Relaxed structures from a DFT study of these cases:
- tetraisopropoxohafnium adsorbed on AlN(0001), with NH2 on three in four of the top Al atoms and NH3 on the rest
- the reaction N-H* + Hf(OiPr)4 → N-Hf(OiPr)3* + iPrOH (Hf(OiPr)4 = tetraisopropoxohafnium) on AlN(0001), with NH2 on three in four of the top Al atoms and NH3 on the rest

They can include metastable forms and reference structures, such as a clean host or a free molecule. Learned potentials proposed many of the starting structures, and made any amorphous part.

A slab (Al48C12H64HfN60O4), relaxed in r2SCAN+rVV10 with the first 57 atoms held:
189
Lattice="10.7517 0 0 -5.3759 9.3113 0 0 0 35" pbc="T T F"
H 1.787 0.009 6
H -0.886 1.552 6
H 1.786 3.095 6
H 7.163 3.113 6
H 4.49 4.656 6
H 1.787 6.216 6
H 7.163 6.199 6
H -0.885 7.759 6
H 1.787 9.303 6
N 7.169 0.002 7.022
N 4.48 1.552 7.023
N 9.854 1.552 7.022
N 1.793 3.106 7.022
N 7.169 3.103 7.022
N -0.896 4.656 7.023
N 4.478 4.656 7.022
N -3.583 6.209 7.023
N 1.793 6.206 7.022
N -0.897 7.76 7.023
N 4.48 7.759 7.023
N -3.583 9.31 7.023
Al 3.621 0.063 7.587
Al 0.896 1.552 7.617
Al 6.199 1.552 7.587
Al 3.62 3.04 7.587
Al -1.755 3.167 7.587
Al 0.823 4.656 7.587
Al 6.272 4.656 7.617
Al -1.755 6.144 7.587
Al 3.62 6.271 7.587
Al 0.896 7.76 7.617
Al 6.199 7.759 7.587
Al 3.621 9.248 7.587
N 3.584 0 9.482
N 8.96 0 9.482
N 0.896 1.552 9.482
N 6.272 1.552 9.482
N -1.792 3.104 9.482
N 3.584 3.104 9.482
N 0.896 4.656 9.482
N 6.272 4.656 9.482
N -1.792 6.208 9.482
N 3.584 6.208 9.482
N -4.48 7.759 9.482
N 0.896 7.759 9.482
Al 1.792 0 10.07
Al 7.168 0 10.07
Al -0.896 1.552 10.07
Al 4.48 1.552 10.07
Al 1.792 3.104 10.07
Al 7.168 3.104 10.07
Al -0.896 4.656 10.07
Al 4.48 4.656 10.07
Al -3.584 6.208 10.07
Al 1.792 6.208 10.07
Al -0.896 7.759 10.07
Al 4.48 7.759 10.07
N 1.791 0.006 11.947
N 1.788 3.101 11.947
N 4.485 4.656 11.947
N 1.789 6.213 11.948
N 7.164 6.203 11.947
N -0.888 7.76 11.946
N 9.856 1.548 11.957
N 4.484 1.553 11.96
N 7.165 3.103 11.954
N -0.897 4.653 11.956
N 4.479 7.764 11.955
N 1.791 9.31 11.954
Al 8.953 0.001 12.577
Al 6.279 1.549 12.577
Al 0.896 1.553 12.579
Al 3.58 3.11 12.56
Al 8.955 3.098 12.567
Al 0.901 4.657 12.559
Al 6.272 4.653 12.581
Al -1.794 6.214 12.554
Al 3.583 6.205 12.557
Al -4.475 7.76 12.555
Al 0.898 7.762 12.581
Al -1.792 9.306 12.558
N 3.576 3.11 14.437
N 0.898 4.66 14.439
N -1.792 6.218 14.427
N 3.585 6.207 14.431
N -4.473 7.762 14.431
N -1.79 9.306 14.434
N 6.281 1.544 14.474
N 0.895 1.555 14.457
N 8.957 3.1 14.452
N 6.275 4.651 14.459
N 0.9 7.765 14.461
N 3.57 9.302 14.475
Al 4.476 1.553 14.977
Al -0.898 4.667 14.967
Al 4.49 7.744 14.985
Al 1.798 0.003 15.058
Al -0.895 1.548 15.078
Al 1.782 3.109 15.074
Al 7.177 3.113 15.1
Al 4.483 4.656 15.068
Al -3.581 6.21 15.065
Al 1.792 6.207 15.07
Al -0.893 7.761 15.08
Al 1.776 9.292 15.108
N 1.869 0.091 16.915
N -0.77 1.483 16.915
N 4.333 1.632 16.891
N 1.666 3.166 16.936
N 7.174 3.215 16.945
N 4.477 4.601 16.927
N -0.912 4.727 16.904
N 1.852 6.181 16.891
N 7.121 6.268 16.927
N -0.882 7.709 16.927
N 4.634 7.728 16.93
N 7.263 0.107 17.05
H 8.277 0.065 17.149
H 7.096 1.124 17.089
H 3.411 1.188 17.093
H 5.522 7.207 17.148
H 4.314 2.631 17.169
H -0.101 4.189 17.245
H -1.785 4.31 17.239
H 3.655 5.128 17.234
H -0.869 5.72 17.2
H 0.992 0.473 17.264
H -0.058 2.124 17.254
H 5.263 5.088 17.342
H 7.159 5.314 17.281
H -2.796 6.709 17.307
H 0.051 7.78 17.313
H 4.747 8.697 17.255
H 1.818 2.263 17.373
H 6.289 3.421 17.393
H 2.367 3.765 17.356
H 1.4 5.467 17.437
H 3.868 7.293 17.444
H -1.432 8.386 17.438
H -3.402 8.516 17.395
H 4.99 1.137 17.496
H 1.897 7 17.48
H 9.216 1.581 17.568
H 7.745 2.747 17.635
H 3.186 0.627 19.128
H -1.053 3.148 19.22
O 5.203 0.382 19.282
O 8.296 1.675 19.334
H 2.304 4.864 19.326
H 4.623 5.864 19.383
O 2.565 7.62 19.432
Hf 7.122 0.103 19.566
H 0.108 1.024 19.637
H 4.165 2.778 19.8
C 3.96 0.631 19.91
C 9.286 2.461 19.974
C 2.031 5.401 20.237
H 0.974 5.674 20.18
C 4.375 6.322 20.344
C 2.891 6.644 20.411
H -1.769 7.867 20.36
C -0.333 1.576 20.471
H 4.972 7.23 20.46
C 3.979 2.009 20.554
H 7.857 3.915 20.675
H 0.451 2.176 20.939
C -1.74 8.823 20.886
H 3.023 2.227 21.036
C 8.657 3.291 21.08
H 2.171 4.723 21.083
H 4.654 5.618 21.133
H 10.041 0.86 21.204
H 4.772 2.063 21.304
H 2.672 7.069 21.4
H -2.712 8.989 21.357
O 7.099 0.09 21.495
H -1.352 3.94 21.549
H -0.977 8.765 21.666
H 8.23 2.634 21.84
H 3.737 8.391 22.876
C 1.706 9.144 22.877
H 1.246 8.155 23.031
H 5.212 0.868 23.241
H 8.963 0.783 23.339
H 6.656 1.87 23.442
C 3.125 9.108 23.426
C 6.24 0.872 23.602
H 3.121 8.823 24.48
H 6.228 0.672 24.676

A slab (Al48H36N60), relaxed in r2SCAN+rVV10 with the first 57 atoms held:
144
Lattice="10.7517 0 0 -5.3759 9.3113 0 0 0 35" pbc="T T F"
H 1.787 0.009 6
H -0.886 1.552 6
H 1.786 3.095 6
H 7.163 3.113 6
H 4.49 4.656 6
H 1.787 6.216 6
H 7.163 6.199 6
H -0.885 7.759 6
H 1.787 9.303 6
N 7.169 0.002 7.022
N 4.48 1.552 7.023
N 9.854 1.552 7.022
N 1.793 3.106 7.022
N 7.169 3.103 7.022
N -0.896 4.656 7.023
N 4.478 4.656 7.022
N -3.583 6.209 7.023
N 1.793 6.206 7.022
N -0.897 7.76 7.023
N 4.48 7.759 7.023
N -3.583 9.31 7.023
Al 3.621 0.063 7.587
Al 0.896 1.552 7.617
Al 6.199 1.552 7.587
Al 3.62 3.04 7.587
Al -1.755 3.167 7.587
Al 0.823 4.656 7.587
Al 6.272 4.656 7.617
Al -1.755 6.144 7.587
Al 3.62 6.271 7.587
Al 0.896 7.76 7.617
Al 6.199 7.759 7.587
Al 3.621 9.248 7.587
N 3.584 0 9.482
N 8.96 0 9.482
N 0.896 1.552 9.482
N 6.272 1.552 9.482
N -1.792 3.104 9.482
N 3.584 3.104 9.482
N 0.896 4.656 9.482
N 6.272 4.656 9.482
N -1.792 6.208 9.482
N 3.584 6.208 9.482
N -4.48 7.759 9.482
N 0.896 7.759 9.482
Al 1.792 0 10.07
Al 7.168 0 10.07
Al -0.896 1.552 10.07
Al 4.48 1.552 10.07
Al 1.792 3.104 10.07
Al 7.168 3.104 10.07
Al -0.896 4.656 10.07
Al 4.48 4.656 10.07
Al -3.584 6.208 10.07
Al 1.792 6.208 10.07
Al -0.896 7.759 10.07
Al 4.48 7.759 10.07
N 1.791 0.005 11.948
N -0.89 1.552 11.947
N 7.165 3.11 11.947
N 7.164 6.204 11.948
N -0.89 7.758 11.948
N 1.789 9.306 11.947
N 4.478 1.553 11.956
N 1.789 3.103 11.954
N -0.894 4.657 11.956
N 4.482 4.654 11.954
N 1.793 6.21 11.954
N 4.48 7.758 11.957
Al 8.956 0.004 12.556
Al 0.897 1.553 12.582
Al 6.278 1.552 12.555
Al 3.58 3.107 12.57
Al 8.957 3.099 12.556
Al 0.901 4.658 12.57
Al 6.27 4.657 12.583
Al -1.797 6.212 12.559
Al 3.583 6.203 12.571
Al -4.473 7.762 12.559
Al 0.897 7.757 12.583
Al -1.793 9.304 12.559
N 8.957 0.006 14.431
N 6.279 1.551 14.431
N 8.955 3.099 14.431
N -1.803 6.211 14.437
N -4.471 7.768 14.438
N -1.789 9.3 14.436
N 0.899 1.554 14.461
N 3.577 3.1 14.459
N 0.896 4.664 14.46
N 6.269 4.658 14.462
N 3.591 6.204 14.46
N 0.897 7.756 14.462
Al 4.488 1.541 14.975
Al -0.908 4.654 14.975
Al 4.485 7.771 14.977
Al 1.8 0.008 15.072
Al 7.169 0.004 15.07
Al 9.854 1.552 15.069
Al 1.781 3.105 15.088
Al 7.17 3.102 15.069
Al 4.484 4.645 15.091
Al 1.801 6.217 15.091
Al 7.158 6.21 15.073
Al -0.893 7.749 15.072
N 7.104 0 16.93
N 1.884 0.087 16.933
N -0.86 1.498 16.927
N 4.523 1.459 16.911
N 1.648 3.162 16.935
N 7.2 3.162 16.928
N 4.517 4.513 16.938
N -1.006 4.665 16.912
N 7.051 6.243 16.935
N 1.901 6.312 16.939
N -0.869 7.645 16.933
N 4.542 7.852 16.913
H 5.366 0.922 17.192
H 3.656 0.988 17.223
H -0.063 2.063 17.224
H 6.313 3.57 17.225
H -1.894 4.199 17.186
H -0.986 5.65 17.226
H 5.383 7.338 17.226
H 1.819 8.338 17.227
H 4.588 8.854 17.186
H 1.096 0.591 17.325
H 4.586 2.406 17.289
H -0.218 4.141 17.298
H 7.036 5.308 17.328
H 3.693 7.438 17.301
H -0.047 8.093 17.326
H 7.88 0.461 17.391
H 9.105 1.935 17.391
H 7.21 2.258 17.387
H 1.771 4.068 17.364
H 3.682 4.197 17.408
H 2.604 5.762 17.411
H -2.897 6.671 17.382
H -1.637 8.139 17.374
H -3.545 8.493 17.386
H 2.047 2.451 17.532
H 4.98 5.208 17.509
H 1.072 6.361 17.516

A slab (Al48C9H56HfN60O3), relaxed in r2SCAN+rVV10 with the first 57 atoms held:
177
Lattice="10.7517 0 0 -5.3759 9.3113 0 0 0 35" pbc="T T F"
H 1.787 0.009 6
H -0.886 1.552 6
H 1.786 3.095 6
H 7.163 3.113 6
H 4.49 4.656 6
H 1.787 6.216 6
H 7.163 6.199 6
H -0.885 7.759 6
H 1.787 9.303 6
N 7.169 0.002 7.022
N 4.48 1.552 7.023
N 9.854 1.552 7.022
N 1.793 3.106 7.022
N 7.169 3.103 7.022
N -0.896 4.656 7.023
N 4.478 4.656 7.022
N -3.583 6.209 7.023
N 1.793 6.206 7.022
N -0.897 7.76 7.023
N 4.48 7.759 7.023
N -3.583 9.31 7.023
Al 3.621 0.063 7.587
Al 0.896 1.552 7.617
Al 6.199 1.552 7.587
Al 3.62 3.04 7.587
Al -1.755 3.167 7.587
Al 0.823 4.656 7.587
Al 6.272 4.656 7.617
Al -1.755 6.144 7.587
Al 3.62 6.271 7.587
Al 0.896 7.76 7.617
Al 6.199 7.759 7.587
Al 3.621 9.248 7.587
N 3.584 0 9.482
N 8.96 0 9.482
N 0.896 1.552 9.482
N 6.272 1.552 9.482
N -1.792 3.104 9.482
N 3.584 3.104 9.482
N 0.896 4.656 9.482
N 6.272 4.656 9.482
N -1.792 6.208 9.482
N 3.584 6.208 9.482
N -4.48 7.759 9.482
N 0.896 7.759 9.482
Al 1.792 0 10.07
Al 7.168 0 10.07
Al -0.896 1.552 10.07
Al 4.48 1.552 10.07
Al 1.792 3.104 10.07
Al 7.168 3.104 10.07
Al -0.896 4.656 10.07
Al 4.48 4.656 10.07
Al -3.584 6.208 10.07
Al 1.792 6.208 10.07
Al -0.896 7.759 10.07
Al 4.48 7.759 10.07
N 1.794 0.006 11.947
N -0.896 1.551 11.949
N 4.486 4.652 11.949
N 1.791 6.211 11.949
N 7.165 6.204 11.945
N -0.89 7.76 11.95
N 4.484 1.553 11.956
N 1.791 3.102 11.952
N 7.166 3.106 11.954
N -0.895 4.654 11.956
N 4.477 7.76 11.955
N 1.785 9.31 11.954
Al -4.475 7.761 12.548
Al 3.589 0 12.561
Al 8.95 0.003 12.565
Al 0.891 1.553 12.566
Al 6.275 1.555 12.585
Al 3.588 3.104 12.565
Al 8.956 3.1 12.568
Al 0.901 4.66 12.561
Al 6.273 4.655 12.583
Al -1.796 6.212 12.555
Al 3.583 6.198 12.561
Al 0.899 7.759 12.586
N 8.947 -0.001 14.447
N 0.891 1.553 14.443
N 3.58 3.1 14.448
N 0.903 4.658 14.448
N -1.798 6.209 14.431
N 3.59 6.193 14.438
N -4.473 7.769 14.425
N -1.79 9.307 14.442
N 6.273 1.562 14.472
N -1.785 3.102 14.453
N 6.275 4.662 14.458
N 0.898 7.752 14.467
Al 1.801 0.007 15.029
Al 1.798 3.094 15.025
Al -0.892 4.661 14.978
Al 4.48 7.754 14.959
Al 7.153 0.003 15.103
Al 4.469 1.548 15.052
Al 9.856 1.546 15.072
Al 7.173 3.119 15.105
Al 4.486 4.638 15.086
Al -3.589 6.215 15.06
Al 1.806 6.212 15.088
Al -0.898 7.755 15.065
N 7.121 0.001 16.944
N 1.718 0.082 16.911
N 9.802 1.344 16.906
N 4.42 1.535 16.94
N 1.727 2.991 16.914
N 7.337 3.252 16.948
N 4.527 4.574 16.906
N -0.965 4.794 16.92
N 1.953 6.253 16.931
N 7.073 6.285 16.924
N -0.848 7.629 16.919
N 4.531 7.692 16.89
H 0.747 0.392 17.061
H 0.764 2.767 17.143
H -0.96 5.827 17.131
H 5.018 0.756 17.216
H 8.906 0.925 17.161
H 4.934 2.374 17.211
H -1.868 4.363 17.196
H 3.683 7.223 17.225
H 5.39 7.185 17.182
H 0.038 8.031 17.219
H 1.881 3.919 17.303
H 7.087 5.336 17.288
H 2.663 5.638 17.319
H -3.633 8.464 17.326
H 4.548 8.65 17.25
H 7.927 2.579 17.418
H 5.145 5.182 17.422
H -2.871 6.717 17.36
H 6.942 0.792 17.542
H 6.504 3.419 17.498
H -0.22 4.363 17.453
H -1.531 8.128 17.479
H 1.966 8.487 17.484
H 4.006 4.04 17.59
H 1.174 6.336 17.568
H -0.556 1.759 17.742
Hf 2.693 1.5 18.436
H 3.838 5.795 19.245
O 3.477 3.108 19.322
O 3.492 0.01 19.396
O 0.921 1.606 19.354
H 4.151 9.239 19.44
H -2.079 6.679 19.597
H -0.167 8.248 19.611
H 5.675 8.369 19.728
H 1.99 4.337 20.021
C 3.893 5.31 20.22
C -1.072 8.498 20.19
C 4.961 9.076 20.158
H 9.278 2.324 20.274
C 3.03 4.055 20.267
H 4.937 5.053 20.417
C 0.274 1.083 20.489
C -1.807 7.207 20.514
C -0.708 2.112 21.027
H 3.565 6.03 20.974
H -1.185 6.545 21.121
H -2.724 7.429 21.067
H 4.531 8.626 21.056
H 5.224 0.871 21.173
H 1.028 0.876 21.268
H -0.189 3.045 21.258
C -0.652 9.251 21.443
H 2.425 2.54 21.681
C 3.038 3.442 21.659
H 9.547 1.755 21.932
H 4.059 3.169 21.937
H 3.843 0.187 22.041
H 0.026 8.65 22.052
H 2.651 4.144 22.401

A slab (Al48C9H56HfN60O3), relaxed in r2SCAN+rVV10 with the first 57 atoms held:
177
Lattice="10.7517 0 0 -5.3759 9.3113 0 0 0 35" pbc="T T F"
H 1.787 0.009 6
H -0.886 1.552 6
H 1.786 3.095 6
H 7.163 3.113 6
H 4.49 4.656 6
H 1.787 6.216 6
H 7.163 6.199 6
H -0.885 7.759 6
H 1.787 9.303 6
N 7.169 0.002 7.022
N 4.48 1.552 7.023
N 9.854 1.552 7.022
N 1.793 3.106 7.022
N 7.169 3.103 7.022
N -0.896 4.656 7.023
N 4.478 4.656 7.022
N -3.583 6.209 7.023
N 1.793 6.206 7.022
N -0.897 7.76 7.023
N 4.48 7.759 7.023
N -3.583 9.31 7.023
Al 3.621 0.063 7.587
Al 0.896 1.552 7.617
Al 6.199 1.552 7.587
Al 3.62 3.04 7.587
Al -1.755 3.167 7.587
Al 0.823 4.656 7.587
Al 6.272 4.656 7.617
Al -1.755 6.144 7.587
Al 3.62 6.271 7.587
Al 0.896 7.76 7.617
Al 6.199 7.759 7.587
Al 3.621 9.248 7.587
N 3.584 0 9.482
N 8.96 0 9.482
N 0.896 1.552 9.482
N 6.272 1.552 9.482
N -1.792 3.104 9.482
N 3.584 3.104 9.482
N 0.896 4.656 9.482
N 6.272 4.656 9.482
N -1.792 6.208 9.482
N 3.584 6.208 9.482
N -4.48 7.759 9.482
N 0.896 7.759 9.482
Al 1.792 0 10.07
Al 7.168 0 10.07
Al -0.896 1.552 10.07
Al 4.48 1.552 10.07
Al 1.792 3.104 10.07
Al 7.168 3.104 10.07
Al -0.896 4.656 10.07
Al 4.48 4.656 10.07
Al -3.584 6.208 10.07
Al 1.792 6.208 10.07
Al -0.896 7.759 10.07
Al 4.48 7.759 10.07
N 1.793 0.007 11.948
N -0.895 1.551 11.948
N 4.486 4.653 11.949
N 7.165 6.205 11.946
N 4.482 1.551 11.957
N 1.792 3.103 11.952
N 7.165 3.106 11.953
N -0.896 4.655 11.956
N 1.791 6.211 11.95
N -0.891 7.759 11.95
N 4.478 7.759 11.955
N 1.785 9.309 11.953
Al 8.951 0.003 12.563
Al 0.892 1.554 12.566
Al 6.274 1.553 12.58
Al 3.589 3.104 12.565
Al 8.955 3.1 12.563
Al 0.901 4.66 12.562
Al 6.273 4.656 12.582
Al -1.796 6.212 12.558
Al 3.583 6.199 12.563
Al -4.475 7.761 12.551
Al 0.897 7.758 12.586
Al -1.788 9.309 12.564
N 8.948 -0.001 14.442
N 0.892 1.557 14.442
N -1.789 3.101 14.445
N 3.584 3.101 14.449
N -1.799 6.209 14.436
N 3.589 6.196 14.442
N -4.473 7.771 14.429
N -1.792 9.303 14.447
N 6.272 1.56 14.466
N 0.901 4.657 14.45
N 6.275 4.663 14.458
N 0.895 7.752 14.466
Al 1.798 0.012 15.035
Al 4.47 1.55 15.046
Al 1.801 3.096 15.028
Al -0.896 4.656 14.977
Al 4.479 7.758 14.964
Al 7.154 0.003 15.096
Al 9.854 1.549 15.068
Al 7.172 3.115 15.094
Al 4.486 4.641 15.085
Al 1.803 6.212 15.091
Al 7.161 6.216 15.066
Al -0.897 7.751 15.072
N 7.213 0.006 16.937
N 1.709 0.102 16.916
N 9.802 1.351 16.895
N 4.412 1.455 16.931
N 1.753 3.006 16.916
N 7.281 3.248 16.943
N 4.46 4.6 16.91
N -0.993 4.752 16.92
N 1.952 6.25 16.935
N 7.06 6.285 16.93
N -0.838 7.609 16.929
N 4.53 7.702 16.897
H 0.735 0.418 17.058
H 4.803 0.535 17.134
H 8.893 0.943 17.147
H -0.995 5.778 17.143
H 0.795 2.785 17.171
H -1.895 4.306 17.183
H 3.69 7.229 17.246
H 5.396 7.202 17.184
H 4.541 8.664 17.248
H 5.096 2.112 17.3
H 1.922 3.936 17.294
H 7.066 5.339 17.301
H 2.686 5.636 17.287
H 0.067 7.933 17.257
H -3.64 8.492 17.346
H 6.417 3.494 17.412
H -2.9 6.724 17.386
H 1.964 8.436 17.42
H 6.753 0.67 17.538
H 7.739 2.506 17.454
H 4.092 3.887 17.523
H -0.247 4.32 17.45
H 5.049 5.206 17.462
H -1.506 8.072 17.538
H 1.171 6.269 17.575
H -0.592 1.834 17.709
Hf 2.68 1.509 18.448
O 0.913 1.733 19.343
O 3.647 2.975 19.331
H 0.622 8.801 19.432
O -2.016 9.232 19.368
H 4.231 9.244 19.42
H 5.9 4.345 19.6
H 3.502 4.999 19.55
H 9.095 2.365 19.757
H -1.342 7.422 20.014
H 5.763 8.563 20.004
C 3.813 4.113 20.132
C 4.952 9.254 20.243
C -1.321 8.479 20.327
C 0.123 1.352 20.442
C 0.129 8.937 20.397
C 5.281 4.278 20.498
C -1.004 2.358 20.636
H 5.542 0.688 20.655
H -0.603 3.365 20.772
H 5.618 3.415 21.08
H 1.886 3.873 21.069
H 5.44 5.181 21.092
H 0.686 8.372 21.148
H 4.443 8.9 21.143
H 0.751 1.355 21.348
C 2.927 4.014 21.365
H 9.138 2.108 21.507
H -3.059 8.291 21.595
C -2.016 8.602 21.674
H 3.383 0.333 22.005
H 3.23 3.154 21.969
H 3.002 4.914 21.979
H -1.525 7.984 22.429

A slab (Al48C12H64HfN60O4), relaxed in r2SCAN+rVV10 with the first 57 atoms held:
189
Lattice="10.7517 0 0 -5.3759 9.3113 0 0 0 35" pbc="T T F"
H 1.787 0.009 6
H -0.886 1.552 6
H 1.786 3.095 6
H 7.163 3.113 6
H 4.49 4.656 6
H 1.787 6.216 6
H 7.163 6.199 6
H -0.885 7.759 6
H 1.787 9.303 6
N 7.169 0.002 7.022
N 4.48 1.552 7.023
N 9.854 1.552 7.022
N 1.793 3.106 7.022
N 7.169 3.103 7.022
N -0.896 4.656 7.023
N 4.478 4.656 7.022
N -3.583 6.209 7.023
N 1.793 6.206 7.022
N -0.897 7.76 7.023
N 4.48 7.759 7.023
N -3.583 9.31 7.023
Al 3.621 0.063 7.587
Al 0.896 1.552 7.617
Al 6.199 1.552 7.587
Al 3.62 3.04 7.587
Al -1.755 3.167 7.587
Al 0.823 4.656 7.587
Al 6.272 4.656 7.617
Al -1.755 6.144 7.587
Al 3.62 6.271 7.587
Al 0.896 7.76 7.617
Al 6.199 7.759 7.587
Al 3.621 9.248 7.587
N 3.584 0 9.482
N 8.96 0 9.482
N 0.896 1.552 9.482
N 6.272 1.552 9.482
N -1.792 3.104 9.482
N 3.584 3.104 9.482
N 0.896 4.656 9.482
N 6.272 4.656 9.482
N -1.792 6.208 9.482
N 3.584 6.208 9.482
N -4.48 7.759 9.482
N 0.896 7.759 9.482
Al 1.792 0 10.07
Al 7.168 0 10.07
Al -0.896 1.552 10.07
Al 4.48 1.552 10.07
Al 1.792 3.104 10.07
Al 7.168 3.104 10.07
Al -0.896 4.656 10.07
Al 4.48 4.656 10.07
Al -3.584 6.208 10.07
Al 1.792 6.208 10.07
Al -0.896 7.759 10.07
Al 4.48 7.759 10.07
N 1.79 0.002 11.947
N -0.895 1.549 11.948
N 7.17 3.11 11.949
N 4.486 4.659 11.948
N 1.789 6.212 11.949
N 4.484 1.55 11.951
N 1.788 3.104 11.952
N -0.896 4.658 11.96
N 7.165 6.207 11.952
N -0.891 7.756 11.952
N 4.478 7.758 11.959
N 1.788 9.305 11.951
Al 3.588 3.107 12.542
Al 8.954 0.002 12.566
Al 0.892 1.548 12.566
Al 6.283 1.554 12.56
Al -1.79 3.099 12.567
Al 0.899 4.667 12.564
Al 6.275 4.657 12.581
Al -1.798 6.212 12.573
Al 3.575 6.203 12.569
Al -4.478 7.76 12.568
Al 0.897 7.755 12.597
Al -1.792 9.305 12.555
N 3.585 0.001 14.431
N 8.952 0.001 14.448
N 0.896 1.555 14.442
N 6.285 1.563 14.439
N -1.779 3.095 14.449
N 3.585 3.103 14.418
N 3.575 6.197 14.449
N 0.904 4.661 14.455
N 6.274 4.655 14.457
N -1.804 6.208 14.458
N 0.896 7.75 14.476
N -4.483 7.77 14.452
Al 4.489 1.55 14.959
Al 1.794 3.108 14.98
Al -0.889 4.655 14.998
Al 4.469 7.755 14.986
Al 1.8 0.008 15.07
Al -0.888 1.538 15.075
Al 7.182 3.115 15.077
Al 4.483 4.652 15.06
Al 7.151 6.211 15.095
Al -0.904 7.761 15.084
Al 1.782 9.308 15.085
Al 1.805 6.203 15.158
N 1.917 0.149 16.914
N 7.022 0.096 16.917
N -0.791 1.397 16.914
N 4.569 1.572 16.897
N 1.986 2.978 16.881
N 7.3 3.251 16.917
N 4.523 4.516 16.905
N -1.009 4.732 16.914
N 6.977 6.313 16.931
N -0.901 7.743 16.919
N 4.402 7.694 16.918
N 1.747 6.249 17.005
H 0.857 6.787 17.026
H 5.405 1.011 17.148
H 2.003 1.95 17.071
H 2.909 3.34 17.126
H -1.954 4.372 17.133
H 4.663 2.552 17.215
H 5.35 5.002 17.243
H -0.977 5.726 17.163
H 5.17 7.089 17.242
H 3.497 7.297 17.218
H 3.749 1.14 17.318
H 4.514 8.633 17.306
H 7.258 0.973 17.361
H 9.113 1.142 17.402
H 7.965 2.692 17.433
H -3.596 7.209 17.36
H -2.763 8.895 17.382
H 1.062 0.193 17.453
H -0.29 2.047 17.505
H 6.488 3.403 17.498
H 3.774 4.921 17.458
H 7.304 5.581 17.546
H -1.596 7.365 17.542
H -0.254 8.307 17.452
H 1.382 3.407 17.623
H -0.356 4.301 17.592
H 1.89 8.657 17.555
O 0.755 4.116 18.929
Hf 1.639 6.048 19.071
H 8.836 0.219 19.264
H 5.609 4.043 19.385
H -2.679 7.298 19.427
H 6.39 0.789 19.5
H 0.886 1.452 19.516
H -1.393 2.587 19.569
O 2.367 7.839 19.554
O 3.208 5.078 19.787
O -0.172 6.517 19.781
C 2.834 9.057 20.046
H 2.31 2.348 20.094
C 0.479 3.478 20.161
H -1.521 4.255 20.171
H -0.614 8.475 20.2
C 1.246 2.167 20.264
C -1.022 3.296 20.317
C 7.059 0.698 20.359
C 5.275 4.047 20.424
H 4.828 6.141 20.455
C -2.349 7.252 20.468
H 7.431 1.692 20.615
H 4.786 3.089 20.629
C -0.841 7.46 20.569
C 4.3 5.194 20.66
H -2.626 6.271 20.863
H 0.823 4.129 20.986
H -2.891 8.019 21.028
H 4.558 8.199 21.035
H 6.151 4.135 21.072
H 6.478 0.323 21.203
H 1.121 1.711 21.249
H -1.279 2.909 21.306
C 3.721 8.859 21.268
H 9.495 0.502 21.617
C -0.376 7.357 22.016
C 3.809 5.211 22.1
H 0.705 7.501 22.075
H 3.143 8.409 22.079
H 3.097 6.025 22.247
H 3.305 4.267 22.328
H -0.61 6.362 22.405
H -0.861 8.103 22.652
H 4.634 5.343 22.804
